Relaxed crystal structures

CaMn3Al9 (C2/m), relaxed in r2SCAN:
{"group": "C2/m", "cell": {"a": 5.136, "b": 12.822, "c": 6.805, "beta": 111.55}, "sites": [["Ca", "2a", 0, 0, 0], ["Mn", "2d", 0, 0.5, 0.5], ["Mn", "4e", 0.25, 0.25, 0], ["Al", "2c", 0, 0, 0.5], ["Al", "8j", 0.0983, 0.3865, 0.2187], ["Al", "8j", 0.1784, 0.1756, 0.3427]]}

LiMn2Al8 (Cm), relaxed in r2SCAN:
{"group": "Cm", "cell": {"a": 6.603, "b": 7.676, "c": 6.654, "beta": 104.66}, "sites": [["Li", "2a", 0, 0, 0], ["Mn", "2a", 0.2385, 0, 0.7368], ["Mn", "2a", 0.4706, 0, 0.4291], ["Al", "2a", 0.7159, 0, 0.18], ["Al", "2a", 0.8541, 0, 0.5932], ["Al", "4b", 0.063, 0.3101, 0.7624], ["Al", "4b", 0.1367, 0.1855, 0.405], ["Al", "4b", 0.3484, 0.1778, 0.0842]]}

LiMn2Al8 (Pbam), relaxed in r2SCAN:
{"group": "Pbam", "cell": {"a": 12.506, "b": 14.818, "c": 3.905}, "sites": [["Li", "4g", 0.3395, 0.3191, 0], ["Mn", "4g", 0.0358, 0.411, 0], ["Mn", "4g", 0.1478, 0.101, 0], ["Al", "4h", 0.0195, 0.1358, 0.5], ["Al", "4h", 0.1659, 0.3794, 0.5], ["Al", "4h", 0.2366, 0.18, 0.5], ["Al", "4h", 0.3339, 0.4929, 0.5], ["Al", "4h", 0.4516, 0.1809, 0.5], ["Al", "4g", 0.0968, 0.2567, 0], ["Al", "4g", 0.3347, 0.049, 0], ["Al", "2d", 0, 0.5, 0.5], ["Al", "2a", 0, 0, 0]]}

Mn2Fe3Al4 (P1), relaxed in r2SCAN:
{"group": "P1", "cell": {"a": 5.98, "b": 6.495, "c": 7.009, "alpha": 71.18, "beta": 89.83, "gamma": 68.22}, "sites": [["Mn", "1a", 0, 0, 0], ["Mn", "1a", 0.1635, 0.3469, 0.8247], ["Mn", "1a", 0.4979, 0.0104, 0.491], ["Mn", "1a", 0.832, 0.6702, 0.1638], ["Fe", "1a", 0.046, 0.1261, 0.599], ["Fe", "1a", 0.287, 0.5557, 0.055], ["Fe", "1a", 0.3889, 0.7848, 0.2714], ["Fe", "1a", 0.6166, 0.2318, 0.7179], ["Fe", "1a", 0.7144, 0.4561, 0.9338], ["Fe", "1a", 0.9481, 0.8909, 0.3916], ["Al", "1a", 0.1082, 0.2275, 0.2108], ["Al", "1a", 0.2237, 0.4534, 0.437], ["Al", "1a", 0.3291, 0.678, 0.6608], ["Al", "1a", 0.434, 0.9015, 0.8816], ["Al", "1a", 0.5611, 0.1158, 0.104], ["Al", "1a", 0.6665, 0.339, 0.3258], ["Al", "1a", 0.7752, 0.5653, 0.5503], ["Al", "1a", 0.888, 0.7902, 0.7768]]}

Mn2Fe3Al4 (R-3), no spin, relaxed in r2SCAN:
{"group": "R-3", "cell": {"a": 6.992, "c": 14.664}, "sites": [["Mn", "3a", 0, 0, 0], ["Mn", "3b", 0, 0, 0.5], ["Mn", "6c", 0, 0, 0.1588], ["Fe", "18f", 0.0011, 0.3263, 0.0562], ["Al", "6c", 0, 0, 0.3318], ["Al", "18f", 0.0015, 0.3387, 0.8902]]}
